Relaxed structures: Fm-3m MgS(100) on F-43m CdS(100)

5 cells of MgS(100) on 4 of CdS(100), with [031] along [01-1]; the film is strained by +1.2% and +1.2% in the plane and −0.5% along its normal. The learned potential PET-MAD placed the film on the substrate, for up to three pairs of terminations. DFT then relaxed up to 6 Å on each side of the interface, with the rest of the substrate held and the rest of the film rigid, and the same atoms of each slab alone.

The interface (32 Cd, 35 Mg and 67 S atoms), relaxed in r2SCAN+rVV10:
134
Lattice="0 8.2902 0 -8.2902 0 0 0 0 53.76" pbc="T T F"
Cd -4.143 4.137 7.225
Cd -8.288 8.282 7.225
S -6.468 4.144 7.429
S -1.817 4.143 7.426
S -5.963 8.288 7.426
S -2.323 8.289 7.429
Cd -6.217 2.069 8.916
Cd -2.072 2.071 8.919
Cd -6.217 6.216 8.919
Cd -2.072 6.214 8.916
S -4.145 2.085 10.401
S 0.001 2.061 10.402
S -4.144 6.206 10.402
S 0 6.23 10.401
Cd -4.145 0 11.851
Cd 0 0 11.851
Cd -4.145 4.145 11.851
Cd 0 4.145 11.851
S -6.218 0 13.317
S -2.072 0 13.317
S -6.218 4.145 13.317
S -2.072 4.145 13.317
Cd -6.218 2.072 14.782
Cd -2.072 2.072 14.782
Cd -6.218 6.218 14.782
Cd -2.072 6.218 14.782
S -4.145 2.072 16.248
S 0 2.072 16.248
S -4.145 6.218 16.248
S 0 6.218 16.248
Cd -4.145 0 17.713
Cd 0 0 17.713
Cd -4.145 4.145 17.713
Cd 0 4.145 17.713
S -6.218 0 19.179
S -2.072 0 19.179
S -6.218 4.145 19.179
S -2.072 4.145 19.179
Cd -6.218 2.072 20.644
Cd -2.072 2.072 20.644
Cd -6.218 6.218 20.644
Cd -2.072 6.218 20.644
S -4.145 2.072 22.11
S 0 2.072 22.11
S -4.145 6.218 22.11
S 0 6.218 22.11
Cd -4.145 0 23.575
Cd 0 0 23.575
Cd -4.145 4.145 23.575
Cd 0 4.145 23.575
S -6.238 4.236 25.011
S -2.052 4.279 25.033
S -6.197 8.183 25.01
S -2.092 8.162 25.027
Cd -6.229 2.06 26.302
Cd -2.083 2.076 26.266
Cd -6.188 6.208 26.652
Cd -2.046 6.223 26.741
S -4.155 2.775 27.635
S -0.026 1.371 27.652
S -8.21 5.979 28.198
S -4.166 6.465 28.2
Cd -0.041 3.605 28.446
Cd -4.071 0.554 28.454
S -3.621 1.223 30.978
S -0.406 2.942 30.987
S -5.404 4.486 30.982
Mg -7.838 5.573 30.971
S -2.021 6.224 31.038
Mg -4.493 6.87 30.969
S -6.918 7.965 30.973
Mg -1.106 0.395 31.081
Mg -2.928 3.773 31.099
Mg -6.162 2.084 31.171
S -1.169 0.451 33.59
Mg -3.66 1.21 33.592
S -6.16 2.08 33.631
Mg -0.368 2.955 33.594
S -2.862 3.713 33.597
Mg -5.359 4.574 33.562
S -7.822 5.414 33.575
Mg -2.017 6.231 33.567
S -4.5 7.042 33.575
Mg -6.963 7.883 33.559
Mg -1.185 0.427 36.16
S -3.672 1.256 36.16
Mg -6.159 2.085 36.16
S -0.356 2.914 36.16
Mg -2.843 3.743 36.16
S -5.33 4.572 36.16
Mg -7.817 5.401 36.16
S -2.014 6.23 36.16
Mg -4.501 7.059 36.16
S -6.988 7.888 36.16
S -1.185 0.427 38.738
Mg -3.672 1.256 38.738
S -6.159 2.085 38.738
Mg -0.356 2.914 38.738
S -2.843 3.743 38.738
Mg -5.33 4.572 38.738
S -7.817 5.401 38.738
Mg -2.014 6.23 38.738
S -4.501 7.059 38.738
Mg -6.988 7.888 38.738
Mg -1.185 0.427 41.316
S -3.672 1.256 41.316
Mg -6.159 2.085 41.316
S -0.356 2.914 41.316
Mg -2.843 3.743 41.316
S -5.33 4.572 41.316
Mg -7.817 5.401 41.316
S -2.014 6.23 41.316
Mg -4.501 7.059 41.316
S -6.988 7.888 41.316
S -1.186 0.423 43.863
Mg -3.67 1.255 43.938
S -6.16 2.081 43.863
Mg -0.354 2.913 43.938
S -2.844 3.739 43.863
Mg -5.329 4.571 43.938
S -7.818 5.397 43.863
Mg -2.012 6.229 43.938
S -4.502 7.055 43.863
Mg -6.987 7.887 43.938
Mg -1.186 0.426 46.356
Mg -6.16 2.084 46.356
Mg -2.844 3.742 46.356
Mg -7.818 5.4 46.356
Mg -4.502 7.058 46.356
S -3.673 1.252 46.535
S -0.356 2.91 46.535
S -5.331 4.568 46.535
S -2.014 6.226 46.535
S -6.989 7.884 46.535

The strained slab of Fm-3m MgS(100) alone (35 Mg and 35 S atoms), relaxed in r2SCAN+rVV10:
70
Lattice="0 8.2902 0 -8.2902 0 0 0 0 28.8" pbc="T T F"
S -3.673 1.25 6.589
S -0.357 2.908 6.589
S -5.331 4.566 6.589
S -2.015 6.224 6.589
S -6.989 7.882 6.589
Mg -1.186 0.422 6.773
Mg -6.16 2.08 6.773
Mg -2.844 3.738 6.773
Mg -7.818 5.396 6.773
Mg -4.502 7.054 6.773
Mg -3.672 1.252 9.199
Mg -0.356 2.91 9.199
Mg -5.331 4.568 9.199
Mg -2.014 6.226 9.199
Mg -6.989 7.884 9.199
S -1.186 0.423 9.263
S -6.16 2.081 9.263
S -2.844 3.739 9.263
S -7.818 5.397 9.263
S -4.502 7.055 9.263
Mg -1.185 0.427 11.822
S -3.672 1.256 11.822
Mg -6.159 2.085 11.822
S -0.356 2.914 11.822
Mg -2.843 3.743 11.822
S -5.33 4.572 11.822
Mg -7.817 5.401 11.822
S -2.014 6.23 11.822
Mg -4.501 7.059 11.822
S -6.988 7.888 11.822
S -1.185 0.427 14.4
Mg -3.672 1.256 14.4
S -6.159 2.085 14.4
Mg -0.356 2.914 14.4
S -2.843 3.743 14.4
Mg -5.33 4.572 14.4
S -7.817 5.401 14.4
Mg -2.014 6.23 14.4
S -4.501 7.059 14.4
Mg -6.988 7.888 14.4
Mg -1.185 0.427 16.977
S -3.672 1.256 16.977
Mg -6.159 2.085 16.977
S -0.356 2.914 16.977
Mg -2.843 3.743 16.977
S -5.33 4.572 16.977
Mg -7.817 5.401 16.977
S -2.014 6.23 16.977
Mg -4.501 7.059 16.977
S -6.988 7.888 16.977
S -1.186 0.423 19.525
S -6.16 2.081 19.525
S -2.844 3.739 19.525
S -7.818 5.397 19.525
S -4.502 7.055 19.525
Mg -3.67 1.255 19.6
Mg -0.354 2.913 19.6
Mg -5.329 4.571 19.6
Mg -2.012 6.229 19.6
Mg -6.987 7.887 19.6
Mg -1.186 0.426 22.017
Mg -6.16 2.084 22.017
Mg -2.844 3.742 22.017
Mg -7.818 5.4 22.017
Mg -4.502 7.058 22.017
S -3.673 1.252 22.197
S -0.356 2.91 22.197
S -5.331 4.568 22.197
S -2.014 6.226 22.197
S -6.989 7.884 22.197

The interface (32 Cd, 35 Mg and 67 S atoms), relaxed in r2SCAN+rVV10:
134
Lattice="0 8.2902 0 -8.2902 0 0 0 0 56" pbc="T T F"
S -6.318 4.136 7.26
S -2.173 8.281 7.26
Cd -2.044 1.603 9.007
Cd -6.193 2.537 9.019
Cd -6.189 5.748 9.007
Cd -2.048 6.682 9.019
S -8.282 2.068 10.422
S -4.129 2.076 10.419
S -8.274 6.221 10.419
S -4.137 6.213 10.422
Cd -4.167 0.001 11.89
Cd -4.126 4.144 11.896
Cd -0.021 4.146 11.89
Cd -8.271 8.289 11.896
S -6.218 0 13.348
S -2.072 0 13.348
S -6.218 4.145 13.348
S -2.072 4.145 13.348
Cd -6.218 2.072 14.814
Cd -2.072 2.072 14.814
Cd -6.218 6.218 14.814
Cd -2.072 6.218 14.814
S -4.145 2.072 16.279
S 0 2.072 16.279
S -4.145 6.218 16.279
S 0 6.218 16.279
Cd -4.145 0 17.745
Cd 0 0 17.745
Cd -4.145 4.145 17.745
Cd 0 4.145 17.745
S -6.218 0 19.21
S -2.072 0 19.21
S -6.218 4.145 19.21
S -2.072 4.145 19.21
Cd -6.218 2.072 20.676
Cd -2.072 2.072 20.676
Cd -6.218 6.218 20.676
Cd -2.072 6.218 20.676
S -4.145 2.072 22.142
S 0 2.072 22.142
S -4.145 6.218 22.142
S 0 6.218 22.142
Cd -4.145 0 23.607
Cd 0 0 23.607
Cd -4.145 4.145 23.607
Cd 0 4.145 23.607
S -6.218 0 25.073
S -2.072 0 25.073
S -6.218 4.145 25.073
S -2.072 4.145 25.073
Cd -6.329 2.078 26.485
Cd -2.289 2.055 26.452
Cd -6.145 6.203 26.58
Cd -1.986 6.265 26.634
S -0.175 1.8 27.75
S -4.28 2.155 27.933
S -4.115 6.69 28.041
S -8.151 5.979 28.302
Cd -3.796 4.465 28.86
Cd -7.578 8.212 29.287
Cd -0.044 3.524 29.593
Cd -4.069 1.6 30.473
S -6.632 1.796 30.643
S -2.367 3.545 30.643
S -3.739 0.862 32.932
S -5.416 4.312 33.115
Mg -6.363 1.794 33.163
Mg -2.855 3.613 33.155
S -2.059 6.035 33.215
S -7.098 7.543 33.157
S -0.467 2.649 33.311
Mg -4.596 6.725 33.317
Mg -1.229 0.16 33.362
Mg -7.907 5.117 33.385
Mg -5.407 4.278 35.728
S -1.297 0.169 35.839
Mg -3.77 1.002 35.813
S -6.213 1.789 35.756
Mg -0.449 2.647 35.804
S -2.959 3.459 35.764
Mg -2.1 5.959 35.769
S -4.582 6.809 35.808
Mg -7.07 7.615 35.757
S -7.889 5.13 35.858
Mg -1.271 0.155 38.378
S -3.758 0.984 38.378
Mg -6.245 1.813 38.378
S -0.442 2.642 38.378
Mg -2.929 3.471 38.378
S -5.416 4.3 38.378
Mg -7.904 5.129 38.378
S -2.1 5.958 38.378
Mg -4.587 6.787 38.378
S -7.074 7.616 38.378
S -1.271 0.155 40.956
Mg -3.758 0.984 40.956
S -6.245 1.813 40.956
Mg -0.442 2.642 40.956
S -2.929 3.471 40.956
Mg -5.416 4.3 40.956
S -7.904 5.129 40.956
Mg -2.1 5.958 40.956
S -4.587 6.787 40.956
Mg -7.074 7.616 40.956
Mg -1.271 0.155 43.533
S -3.758 0.984 43.533
Mg -6.245 1.813 43.533
S -0.442 2.642 43.533
Mg -2.929 3.471 43.533
S -5.416 4.3 43.533
Mg -7.904 5.129 43.533
S -2.1 5.958 43.533
Mg -4.587 6.787 43.533
S -7.074 7.616 43.533
S -1.272 0.152 46.081
S -6.246 1.81 46.081
S -2.93 3.468 46.081
S -7.904 5.126 46.081
S -4.588 6.784 46.081
Mg -3.757 0.983 46.156
Mg -0.441 2.641 46.156
Mg -5.415 4.299 46.156
Mg -2.099 5.957 46.156
Mg -7.073 7.615 46.156
Mg -1.272 0.154 48.573
Mg -6.246 1.812 48.573
Mg -2.93 3.471 48.573
Mg -7.904 5.128 48.573
Mg -4.588 6.787 48.573
S -3.759 0.98 48.752
S -0.443 2.639 48.752
S -5.417 4.296 48.752
S -2.101 5.955 48.752
S -7.075 7.613 48.752
